Relaxed crystal structures

Ga5RuO4 (P4/mmm), relaxed in r2SCAN:
{"group": "P4/mmm", "cell": {"a": 6.794, "c": 2.811}, "sites": [["Ga", "1a", 0, 0, 0], ["Ga", "4k", 0.2803, 0.2803, 0.5], ["Ru", "1c", 0.5, 0.5, 0], ["O", "4m", 0.2486, 0, 0.5]]}

Ga5RuO4 (P-42m), relaxed in r2SCAN:
{"group": "P-42m", "cell": {"a": 4.076, "c": 8.312}, "sites": [["Ga", "1a", 0, 0, 0], ["Ga", "4m", 0, 0.5, 0.3064], ["Ru", "1b", 0.5, 0.5, 0.5], ["O", "4n", 0.2313, 0.2313, 0.1531]]}

Ga5RuO4 (P21/m), relaxed in r2SCAN:
{"group": "P2_1/m", "cell": {"a": 6.025, "b": 3.096, "c": 51.229, "beta": 90.32}, "sites": [["Ga", "2e", 0.6387, 0.75, 0.0208], ["O", "2e", 0.3989, 0.25, 0.0175], ["O", "2e", 0.8426, 0.25, 0.019], ["Ga", "2e", 0.1219, 0.25, 0.0345], ["O", "2e", 0.1293, 0.75, 0.0542], ["O", "2e", 0.6167, 0.75, 0.058], ["Ga", "2e", 0.6241, 0.25, 0.0777], ["Ga", "2e", 0.1073, 0.75, 0.0914], ["O", "2e", 0.9033, 0.25, 0.0932], ["O", "2e", 0.3471, 0.25, 0.0947], ["Ga", "2e", 0.3845, 0.25, 0.1329], ["O", "2e", 0.145, 0.75, 0.1297], ["O", "2e", 0.5884, 0.75, 0.1313], ["Ga", "2e", 0.8678, 0.75, 0.1466], ["O", "2e", 0.8753, 0.25, 0.1663], ["O", "2e", 0.3624, 0.25, 0.1702], ["Ga", "2e", 0.37, 0.75, 0.1899], ["Ga", "2e", 0.8531, 0.25, 0.2035], ["O", "2e", 0.6493, 0.75, 0.2054], ["O", "2e", 0.0928, 0.75, 0.2069], ["Ga", "2e", 0.1311, 0.75, 0.2451], ["O", "2e", 0.8904, 0.25, 0.2419], ["O", "2e", 0.3356, 0.25, 0.2432], ["Ga", "2e", 0.6136, 0.25, 0.2586], ["O", "2e", 0.6182, 0.75, 0.2789], ["O", "2e", 0.1116, 0.75, 0.2823], ["Ga", "2e", 0.1162, 0.25, 0.3032], ["Ga", "2e", 0.6182, 0.75, 0.3165], ["Ga", "2e", 0.3445, 0.25, 0.3454], ["Ga", "2e", 0.8914, 0.25, 0.3455], ["Ru", "2e", 0.1192, 0.75, 0.3764], ["Ru", "2e", 0.619, 0.75, 0.3717], ["Ga", "2e", 0.3778, 0.25, 0.4002], ["Ga", "2e", 0.8629, 0.25, 0.4003], ["Ga", "2e", 0.1226, 0.75, 0.4302], ["Ga", "2e", 0.6207, 0.75, 0.4316], ["Ru", "2e", 0.3733, 0.25, 0.4581], ["Ru", "2e", 0.8727, 0.25, 0.4577], ["Ga", "2e", 0.1226, 0.75, 0.4847], ["Ga", "2e", 0.626, 0.75, 0.4852]]}

Ga5RuO4 (P-1), relaxed in r2SCAN:
{"group": "P-1", "cell": {"a": 4.935, "b": 4.913, "c": 33.018, "alpha": 88.95, "beta": 91.93, "gamma": 119.7}, "sites": [["Ga", "2i", 0.3345, 0.6668, 0.0087], ["O", "2i", 0.3701, 0.333, 0.0343], ["O", "2i", 0.6737, 0.0284, 0.0342], ["O", "2i", 0.9775, 0.6368, 0.0342], ["Ga", "2i", 0.0132, -0.0004, 0.0597], ["Ga", "2i", 0.6817, 0.3314, 0.0772], ["O", "2i", 0.3252, -0.0022, 0.1026], ["O", "2i", 0.0211, 0.3023, 0.1025], ["O", "2i", 0.7181, 0.6945, 0.1028], ["Ga", "2i", 0.3603, 0.6635, 0.128], ["Ga", "2i", 0.0302, -0.0021, 0.1457], ["O", "2i", 0.0665, 0.6637, 0.1713], ["O", "2i", 0.3685, 0.3611, 0.1707], ["O", "2i", 0.6751, -0.0286, 0.1711], ["Ga", "2i", 0.7064, 0.3317, 0.1965], ["Ga", "2i", 0.3815, 0.6689, 0.214], ["O", "2i", 0.0378, 0.3346, 0.2414], ["O", "2i", 0.7246, 0.6408, 0.2379], ["O", "2i", 0.4221, 0.0335, 0.2395], ["Ga", "2i", 0.0691, -0.0055, 0.2675], ["Ga", "2i", 0.772, 0.3799, 0.2824], ["Ru", "2i", 0.9968, 0.774, 0.3387], ["Ga", "2i", 0.2658, 0.3825, 0.3398], ["Ga", "2i", 0.6082, -0.0127, 0.3386], ["Ru", "2i", 0.9715, 0.2442, 0.4041], ["Ga", "2i", 0.3219, 0.9348, 0.4043], ["Ga", "2i", 0.6703, 0.5793, 0.4031], ["Ru", "2i", 0.4958, 0.2541, 0.4681], ["Ga", "2i", 0.8162, 0.9178, 0.468], ["Ga", "2i", 0.1649, 0.5738, 0.4678]]}

Ga5RuO4 (P-1), relaxed in r2SCAN:
{"group": "P-1", "cell": {"a": 4.985, "b": 4.988, "c": 42.679, "alpha": 90.02, "beta": 91.67, "gamma": 119.79}, "sites": [["Ga", "2i", 0.3357, 0.6684, 0.007], ["O", "2i", 0.3717, 0.338, 0.0262], ["O", "2i", 0.6755, 0.0344, 0.0262], ["O", "2i", 0.979, 0.6416, 0.0262], ["Ga", "2i", 0.0154, 0.0079, 0.0455], ["Ga", "2i", 0.686, 0.3439, 0.0594], ["O", "2i", 0.3297, 0.0139, 0.0787], ["O", "2i", 0.0257, 0.3172, 0.0787], ["O", "2i", 0.7226, 0.7101, 0.0787], ["Ga", "2i", 0.3657, 0.6834, 0.098], ["Ga", "2i", 0.0371, 0.0202, 0.112], ["O", "2i", 0.0741, 0.6898, 0.1311], ["O", "2i", 0.3769, 0.3871, 0.131], ["O", "2i", 0.6793, 0.9923, 0.1311], ["Ga", "2i", 0.7165, 0.3595, 0.1494], ["Ga", "2i", 0.3873, 0.6956, 0.1651], ["O", "2i", 0.031, 0.3593, 0.1834], ["O", "2i", 0.7326, 0.6746, 0.1835], ["O", "2i", 0.4176, 0.062, 0.1835], ["Ga", "2i", 0.0681, 0.0355, 0.2058], ["Ga", "2i", 0.7368, 0.3707, 0.2138], ["O", "2i", 0.7717, 0.0536, 0.2353], ["O", "2i", 0.0649, 0.721, 0.2352], ["O", "2i", 0.3967, 0.3446, 0.2357], ["Ga", "2i", 0.3884, 0.3885, 0.2771], ["Ga", "2i", 0.762, 1.0074, 0.2766], ["Ga", "2i", 0.1395, 0.7525, 0.2764], ["O", "2i", 0.7659, 0.3858, 0.2874], ["Ru", "2i", 0.4515, 0.7371, 0.3259], ["Ga", "2i", 0.7425, 0.3664, 0.3328], ["Ga", "2i", 0.0919, 0.0304, 0.326], ["Ru", "2i", 0.969, 0.7407, 0.3774], ["Ga", "2i", 0.2556, 0.3839, 0.3747], ["Ga", "2i", 0.6098, 0.0044, 0.3795], ["Ru", "2i", 0.981, 0.2424, 0.4262], ["Ga", "2i", 0.2809, 0.9015, 0.4278], ["Ga", "2i", 0.6334, 0.5435, 0.4247], ["Ru", "2i", 0.4938, 0.2492, 0.4754], ["Ga", "2i", 0.8118, 0.9125, 0.4748], ["Ga", "2i", 0.1648, 0.5602, 0.4759]]}

Ga5RuO4 (P1), relaxed in r2SCAN:
{"group": "P1", "cell": {"a": 4.967, "b": 4.895, "c": 44.037, "alpha": 92.04, "beta": 86.96, "gamma": 120.09}, "sites": [["Ga", "1a", 0.331, 0.668, 0.0066], ["Ga", "1a", 0.9835, 0.0077, 0.0449], ["Ga", "1a", 0.6424, 0.3379, 0.058], ["Ga", "1a", 0.2949, 0.6768, 0.0962], ["Ga", "1a", 0.9525, 0.0095, 0.1094], ["Ga", "1a", 0.6026, 0.3502, 0.1473], ["Ga", "1a", 0.2684, 0.6853, 0.1608], ["Ga", "1a", 0.9274, 0.0154, 0.2011], ["Ga", "1a", 0.6182, 0.3964, 0.2117], ["Ga", "1a", 0.084, 0.4063, 0.2552], ["Ga", "1a", 0.4281, 0.0146, 0.2546], ["Ga", "1a", 0.1016, 0.959, 0.3037], ["Ga", "1a", 0.4525, 0.6082, 0.3027], ["Ga", "1a", 0.5632, 0.9516, 0.3515], ["Ga", "1a", 0.914, 0.6103, 0.3516], ["Ga", "1a", 0.5456, 0.4621, 0.3996], ["Ga", "1a", 0.8959, 0.1187, 0.3994], ["Ga", "1a", 0.0221, 0.4658, 0.4478], ["Ga", "1a", 0.3744, 0.1227, 0.4479], ["Ga", "1a", 0.0085, 0.9777, 0.4958], ["Ga", "1a", 0.3564, 0.636, 0.4953], ["Ga", "1a", 0.8057, 0.6327, 0.5437], ["Ga", "1a", 0.4629, 0.9631, 0.5449], ["Ga", "1a", 0.8582, 0.1612, 0.5917], ["Ga", "1a", 0.4928, 0.3941, 0.594], ["Ga", "1a", 0.3119, 0.6486, 0.6328], ["Ga", "1a", -0.0502, 0.8917, 0.6486], ["Ga", "1a", 0.8075, 0.38, 0.6813], ["Ga", "1a", 0.462, 0.6561, 0.7001], ["Ga", "1a", 0.1172, 0.9866, 0.7373], ["Ga", "1a", 0.7787, 0.3116, 0.7488], ["Ga", "1a", 0.4335, 0.6551, 0.788], ["Ga", "1a", 0.0899, 0.9858, 0.8012], ["Ga", "1a", 0.742, 0.3256, 0.8393], ["Ga", "1a", 0.4005, 0.6554, 0.8525], ["Ga", "1a", 0.0535, 0.995, 0.8907], ["Ga", "1a", 0.7103, 0.3268, 0.9038], ["Ga", "1a", 0.3627, 0.6664, 0.9421], ["Ga", "1a", 0.0215, 0.9967, 0.9552], ["Ga", "1a", 0.6742, 0.3362, 0.9935], ["Ru", "1a", 0.8123, 0.7944, 0.2544], ["Ru", "1a", 0.7555, 0.275, 0.3035], ["Ru", "1a", 0.2428, 0.2882, 0.3515], ["Ru", "1a", 0.2205, 0.7903, 0.3996], ["Ru", "1a", 0.7033, 0.7973, 0.4476], ["Ru", "1a", 0.6787, 0.2968, 0.4959], ["Ru", "1a", 0.1748, 0.3165, 0.5433], ["Ru", "1a", 0.0904, 0.8032, 0.593], ["O", "1a", 0.3544, 0.3381, 0.026], ["O", "1a", 0.657, 0.0326, 0.026], ["O", "1a", 0.9617, 0.6416, 0.0259], ["O", "1a", 0.272, 0.0081, 0.0773], ["O", "1a", 0.9679, 0.3123, 0.0772], ["O", "1a", 0.6649, 0.7037, 0.0775], ["O", "1a", 0.9774, 0.6795, 0.1289], ["O", "1a", 0.2777, 0.3755, 0.1285], ["O", "1a", 0.5852, 0.9865, 0.1286], ["O", "1a", 0.9104, 0.3536, 0.1816], ["O", "1a", 0.5991, 0.661, 0.1787], ["O", "1a", 0.2966, 0.054, 0.1803], ["O", "1a", 0.1644, 0.3342, 0.6653], ["O", "1a", 0.5702, 0.9334, 0.6647], ["O", "1a", 0.4861, 0.314, 0.7163], ["O", "1a", 0.7923, 1.006, 0.7192], ["O", "1a", 0.0962, 0.6257, 0.7172], ["O", "1a", 0.4076, 0.9862, 0.7689], ["O", "1a", 0.1064, 0.2919, 0.769], ["O", "1a", 0.8001, 0.6749, 0.7693], ["O", "1a", 0.1135, 0.6563, 0.8206], ["O", "1a", 0.4151, 0.3504, 0.8206], ["O", "1a", 0.7204, 0.9596, 0.8202], ["O", "1a", 0.0299, 0.3257, 0.8718], ["O", "1a", 0.7264, 0.6302, 0.8718], ["O", "1a", 0.4228, 0.0212, 0.8719], ["O", "1a", 0.7335, 0.9968, 0.9233], ["O", "1a", 0.0363, 0.6915, 0.9232], ["O", "1a", 0.341, 0.3003, 0.9231], ["O", "1a", 0.651, 0.667, 0.9745], ["O", "1a", 0.3471, 0.9711, 0.9745], ["O", "1a", 0.0434, 0.3623, 0.9747]]}

Ga5RuO4 (C2/m), relaxed in r2SCAN:
{"group": "C2/m", "cell": {"a": 12.532, "b": 3.066, "c": 50.662, "beta": 85.14}, "sites": [["O", "4i", 0.1449, 0, 0.0119], ["Ga", "4i", 0.8812, 0, 0.0232], ["O", "4i", 0.4588, 0, 0.0287], ["Ga", "4i", 0.6118, 0, 0.0347], ["O", "4i", 0.7609, 0, 0.048], ["O", "4i", 0.0901, 0, 0.0626], ["Ga", "4i", 0.2392, 0, 0.0759], ["O", "4i", 0.3921, 0, 0.082], ["Ga", "4i", 0.9698, 0, 0.0874], ["O", "4i", 0.7061, 0, 0.0987], ["O", "4i", -0.0043, 0, 0.1225], ["Ga", "4i", 0.7323, 0, 0.1338], ["O", "4i", 0.3097, 0, 0.1394], ["Ga", "4i", 0.4628, 0, 0.1453], ["O", "4i", 0.6119, 0, 0.1586], ["O", "4i", 0.9413, 0, 0.1734], ["Ga", "4i", 0.0905, 0, 0.1864], ["O", "4i", 0.2427, 0, 0.1927], ["Ga", "4i", 0.8207, 0, 0.198], ["O", "4i", 0.559, 0, 0.2095], ["O", "4i", 0.8428, 0, 0.2332], ["Ga", "4i", 0.5849, 0, 0.2445], ["O", "4i", 0.1565, 0, 0.2527], ["Ga", "4i", 0.3108, 0, 0.2565], ["O", "4i", 0.4637, 0, 0.2688], ["O", "4i", 0.794, 0, 0.2832], ["Ga", "4i", -0.0513, 0, 0.2954], ["Ga", "4i", 0.7048, 0, 0.3159], ["Ru", "4i", 0.2153, 0, 0.3546], ["Ga", "4i", 0.5455, 0, 0.3554], ["Ga", "4i", 0.8814, 0, 0.3457], ["Ru", "4i", 1.0142, 0, 0.3967], ["Ga", "4i", 0.3499, 0, 0.394], ["Ga", "4i", 0.6801, 0, 0.3952], ["Ru", "4i", 0.8072, 0, 0.4369], ["Ga", "4i", 0.142, 0, 0.4378], ["Ga", "4i", 0.4708, 0, 0.437], ["Ru", "4i", 0.6023, 0, 0.4792], ["Ga", "4i", 0.9369, 0, 0.4796], ["Ga", "4i", 0.268, 0, 0.4783]]}

Ga5RuO4 (C2/m), relaxed in r2SCAN:
{"group": "C2/m", "cell": {"a": 12.576, "b": 3.089, "c": 49.819, "beta": 94.16}, "sites": [["O", "4i", 0.1514, 0, 0.0121], ["Ga", "4i", 0.8965, 0, 0.0237], ["O", "4i", 0.4768, 0, 0.0292], ["Ga", "4i", 0.6337, 0, 0.0351], ["O", "4i", 0.791, 0, 0.0486], ["O", "4i", 0.1297, 0, 0.0635], ["Ga", "4i", 0.2869, 0, 0.077], ["O", "4i", 0.4437, 0, 0.0832], ["Ga", "4i", 0.0241, 0, 0.0883], ["O", "4i", 0.7693, 0, 0.1002], ["O", "4i", 0.0724, 0, 0.1241], ["Ga", "4i", 0.8169, 0, 0.1358], ["O", "4i", 0.3975, 0, 0.1416], ["Ga", "4i", 0.5548, 0, 0.147], ["O", "4i", 0.7116, 0, 0.161], ["O", "4i", 0.0506, 0, 0.1755], ["Ga", "4i", 0.2065, 0, 0.1894], ["O", "4i", 0.3629, 0, 0.1956], ["Ga", "4i", 0.9437, 0, 0.1997], ["O", "4i", 0.6902, 0, 0.2129], ["O", "4i", 0.9926, 0, 0.2353], ["Ga", "4i", 0.7367, 0, 0.2487], ["O", "4i", 0.3141, 0, 0.2559], ["Ga", "4i", 0.4701, 0, 0.2581], ["O", "4i", 0.6347, 0, 0.2749], ["O", "4i", 0.9696, 0, 0.2843], ["Ga", "4i", 0.1195, 0, 0.3008], ["Ga", "4i", 0.9113, 0, 0.3183], ["Ru", "4i", 0.1051, 0, 0.3505], ["Ga", "4i", 0.449, 0, 0.357], ["Ga", "4i", 0.75, 0, 0.3416], ["Ru", "4i", 0.9494, 0, 0.3967], ["Ga", "4i", 0.2836, 0, 0.3912], ["Ga", "4i", 0.6149, 0, 0.393], ["Ru", "4i", 0.7659, 0, 0.4351], ["Ga", "4i", 0.1016, 0, 0.4368], ["Ga", "4i", 0.4301, 0, 0.437], ["Ru", "4i", 0.5882, 0, 0.4789], ["Ga", "4i", 0.9228, 0, 0.4796], ["Ga", "4i", 0.253, 0, 0.4777]]}

Ga5RuO4 (P-1), relaxed in r2SCAN:
{"group": "P-1", "cell": {"a": 5.786, "b": 6.024, "c": 28.538, "alpha": 86.7, "beta": 86.81, "gamma": 93.11}, "sites": [["Ga", "2i", 0.6307, 0.3632, 0.0383], ["Ga", "2i", 0.6313, 0.8613, 0.038], ["O", "2i", 0.387, 0.1148, 0.0324], ["O", "2i", 0.3871, 0.6149, 0.032], ["O", "2i", 0.8394, 0.12, 0.0373], ["O", "2i", 0.8414, 0.6203, 0.036], ["Ga", "2i", 0.1079, 0.1122, 0.0686], ["Ga", "2i", 0.107, 0.6118, 0.068], ["O", "2i", 0.1035, 0.3526, 0.1053], ["O", "2i", 0.1029, 0.8507, 0.1051], ["O", "2i", 0.5854, 0.3446, 0.1065], ["O", "2i", 0.5844, 0.8376, 0.1061], ["Ga", "2i", 0.5887, 0.0808, 0.1413], ["Ga", "2i", 0.5742, 0.581, 0.1446], ["Ga", "2i", 0.0534, 0.3351, 0.1738], ["Ga", "2i", 0.0576, 0.8268, 0.1734], ["O", "2i", 0.8505, 0.0716, 0.1745], ["O", "2i", 0.8438, 0.5737, 0.1754], ["O", "2i", 0.3081, 0.076, 0.1775], ["O", "2i", 0.2979, 0.5797, 0.181], ["Ga", "2i", 0.3289, 0.0576, 0.2439], ["Ga", "2i", 0.3069, 0.5538, 0.2569], ["O", "2i", 0.074, 0.3013, 0.2429], ["O", "2i", 0.0784, 0.8129, 0.2454], ["O", "2i", 0.5226, 0.3121, 0.2539], ["O", "2i", 0.5286, 0.8129, 0.2517], ["Ga", "2i", 0.796, 0.2732, 0.2859], ["Ga", "2i", 0.8068, 0.8412, 0.2856], ["Ru", "2i", 0.7898, 0.0396, 0.3573], ["Ga", "2i", 0.1061, 0.4313, 0.3467], ["Ga", "2i", 0.4819, 0.6987, 0.3546], ["Ru", "2i", 0.7801, 0.5307, 0.4007], ["Ga", "2i", 0.1058, 0.8505, 0.3939], ["Ga", "2i", 0.4529, 0.2154, 0.3932], ["Ru", "2i", 0.2701, 0.5202, 0.4353], ["Ga", "2i", 0.601, 0.8608, 0.4374], ["Ga", "2i", 0.9502, 0.1872, 0.4343], ["Ru", "2i", 0.2564, 0.0061, 0.4788], ["Ga", "2i", 0.5892, 0.3345, 0.4798], ["Ga", "2i", 0.9276, 0.6789, 0.4806]]}

Ga5RuO4 (P2/m), relaxed in r2SCAN:
{"group": "P2/m", "cell": {"a": 6.872, "b": 2.947, "c": 6.586, "beta": 91.36}, "sites": [["Ga", "1a", 0, 0, 0], ["Ga", "2n", 0.2365, 0.5, 0.3165], ["Ga", "2n", 0.3446, 0.5, 0.7474], ["Ru", "1g", 0.5, 0, 0.5], ["O", "2m", 0.0622, 0, 0.2845], ["O", "2n", 0.1994, 0.5, 0.9843]]}

Ga19Ru4O15 (P-1), no spin, relaxed in r2SCAN:
{"group": "P-1", "cell": {"a": 4.941, "b": 4.912, "c": 41.741, "alpha": 89.12, "beta": 90.64, "gamma": 119.93}, "sites": [["Ga", "2i", 0.3327, 0.6655, 0.0069], ["O", "2i", 0.3635, 0.3301, 0.0271], ["O", "2i", 0.6673, 0.0258, 0.0271], ["O", "2i", 0.9712, 0.6341, 0.027], ["Ga", "2i", 0.0017, 0.995, 0.0472], ["Ga", "2i", 0.6675, 0.3251, 0.061], ["O", "2i", 0.3059, 0.9899, 0.0812], ["O", "2i", 0.002, 0.2943, 0.0812], ["O", "2i", 0.6982, 0.6861, 0.0812], ["Ga", "2i", 0.3367, 0.6545, 0.1014], ["Ga", "2i", 0.0021, 0.9857, 0.1152], ["O", "2i", 0.0335, 0.6507, 0.1354], ["O", "2i", 0.3367, 0.3461, 0.1352], ["O", "2i", 0.6408, 0.9546, 0.1353], ["Ga", "2i", 0.6711, 0.3157, 0.1554], ["Ga", "2i", 0.3378, 0.6457, 0.1694], ["O", "2i", 0.978, 0.3091, 0.1895], ["O", "2i", 0.6715, 0.6127, 0.1892], ["O", "2i", 0.3689, 0.0078, 0.1896], ["Ga", "2i", 0.0044, 0.9719, 0.2096], ["Ga", "2i", 0.6762, 0.3041, 0.2233], ["O", "2i", 0.3265, 0.2849, 0.2451], ["O", "2i", 0.0143, 0.667, 0.2425], ["O", "2i", 0.7115, 0.9716, 0.2435], ["Ga", "2i", 0.3545, 0.6483, 0.2656], ["Ga", "2i", 0.0539, 0.9609, 0.2777], ["Ru", "2i", 0.2752, 0.7771, 0.322], ["Ga", "2i", 0.5404, 0.4363, 0.3224], ["Ga", "2i", 0.8835, 0.1762, 0.3216], ["Ru", "2i", 0.235, 0.2618, 0.3735], ["Ga", "2i", 0.5871, 0.9223, 0.3737], ["Ga", "2i", 0.9339, 0.6252, 0.3725], ["Ru", "2i", 0.7491, 0.7564, 0.4241], ["Ga", "2i", 0.0698, 0.4144, 0.424], ["Ga", "2i", 0.4193, 0.1076, 0.4239], ["Ru", "2i", 0.7474, 0.2523, 0.4747], ["Ga", "2i", 0.0759, 0.9056, 0.4747], ["Ga", "2i", 0.4235, 0.6, 0.4746]]}

Ga5RuO4 (P21/c), relaxed in r2SCAN:
{"group": "P2_1/c", "cell": {"a": 18.1, "b": 5.047, "c": 5.183, "beta": 92.28}, "sites": [["Ga", "4e", 0.0046, 0.2497, 0.002], ["Ga", "4e", 0.1412, 0.0145, 0.2756], ["Ga", "4e", 0.2388, 0.0254, 0.8378], ["Ga", "4e", 0.3568, 0.5109, 0.7376], ["Ga", "4e", 0.4421, 0.0054, 0.7972], ["Ru", "4e", 0.1051, 0.5312, 0.2654], ["O", "4e", 0.2596, 0.1244, 0.2099], ["O", "4e", 0.3355, 0.6429, 0.3708], ["O", "4e", 0.4, 0.1959, 0.5134], ["O", "4e", 0.4595, 0.6546, 0.6565]]}

Ga7RuO7 (P21/c), no spin, relaxed in r2SCAN:
{"group": "P2_1/c", "cell": {"a": 25.398, "b": 5.023, "c": 5.233, "beta": 93.11}, "sites": [["Ga", "4e", 0.0032, 0.2497, 0.0024], ["Ga", "4e", 0.1007, 0.0144, 0.2822], ["Ga", "4e", 0.1702, 0.0249, 0.8508], ["Ga", "4e", 0.2543, 0.5095, 0.7548], ["Ga", "4e", 0.3146, 0.0044, 0.8196], ["Ga", "4e", 0.3973, 0.9995, 0.2292], ["Ga", "4e", 0.4586, 0.4984, 0.2957], ["Ru", "4e", 0.0748, 0.5305, 0.2704], ["O", "4e", 0.185, 0.1251, 0.2205], ["O", "4e", 0.2391, 0.644, 0.3884], ["O", "4e", 0.2847, 0.1958, 0.5341], ["O", "4e", 0.3275, 0.6541, 0.6799], ["O", "4e", 0.3845, 0.152, 0.8685], ["O", "4e", 0.4279, 0.6968, 0.013], ["O", "4e", 0.4719, 0.1506, 0.1574]]}
